Relaxed crystal structures

Fe3Sn2 (R-3m), relaxed in r2SCAN:
{"group": "R-3m", "cell": {"a": 5.333, "c": 20.008}, "sites": [["Fe", "18h", 0.1596, 0.8404, 0.4468], ["Sn", "6c", 0, 0, 0.1047], ["Sn", "6c", 0, 0, 0.3303]]}

Ti2Fe4Al3 (P-3m1), relaxed in r2SCAN:
{"group": "P-3m1", "cell": {"a": 4.134, "c": 7.643}, "sites": [["Ti", "2d", "1/3", "2/3", 0.2102], ["Fe", "2c", 0, 0, 0.3454], ["Fe", "2d", "1/3", "2/3", 0.8931], ["Al", "1a", 0, 0, 0], ["Al", "2d", "1/3", "2/3", 0.5742]]}

Ti2Fe4Al3 (R-3m), no spin, relaxed in r2SCAN:
{"group": "R-3m", "cell": {"a": 4.082, "c": 24.682}, "sites": [["Al", "3a", 0, 0, 0], ["Fe", "6c", 0, 0, 0.0997], ["Al", "6c", 0, 0, 0.198], ["Fe", "6c", 0, 0, 0.2985], ["Ti", "6c", 0, 0, 0.3996]]}

Ti2Fe4Al3 (R-3m), relaxed in PBEsol:
{"group": "R-3m", "cell": {"a": 4.061, "c": 24.85}, "sites": [["Al", "3a", 0, 0, 0], ["Fe", "6c", 0, 0, 0.0969], ["Al", "6c", 0, 0, 0.196], ["Fe", "6c", 0, 0, 0.2976], ["Ti", "6c", 0, 0, 0.4012]]}

ErFeIr (Imma), relaxed in r2SCAN:
{"group": "Imma", "cell": {"a": 5.033, "b": 5.558, "c": 7.24}, "sites": [["Er", "4e", 0, 0.25, 0.6244], ["Fe", "4c", 0.25, 0.25, 0.25], ["Ir", "4a", 0, 0, 0]]}

Fe3Zn4 (P63/m), relaxed in r2SCAN:
{"group": "P6_3/m", "cell": {"a": 6.943, "c": 4.289}, "sites": [["Fe", "6h", 0.4849, 0.1018, 0.25], ["Zn", "2c", "1/3", "2/3", 0.25], ["Zn", "6h", 0.0519, 0.8063, 0.25]]}

Fe3Zn4 (I4/mmm), relaxed in r2SCAN:
{"group": "I4/mmm", "cell": {"a": 2.95, "c": 20.968}, "sites": [["Fe", "2a", 0, 0, 0], ["Fe", "4e", 0, 0, 0.4365], ["Zn", "4e", 0, 0, 0.1333], ["Zn", "4e", 0, 0, 0.2897]]}

Fe3Ga (Fm-3m), relaxed in r2SCAN:
{"group": "Fm-3m", "cell": {"a": 5.794}, "sites": [["Ga", "4a", 0, 0, 0], ["Fe", "4b", 0.5, 0.5, 0.5], ["Fe", "8c", 0.25, 0.25, 0.25]]}
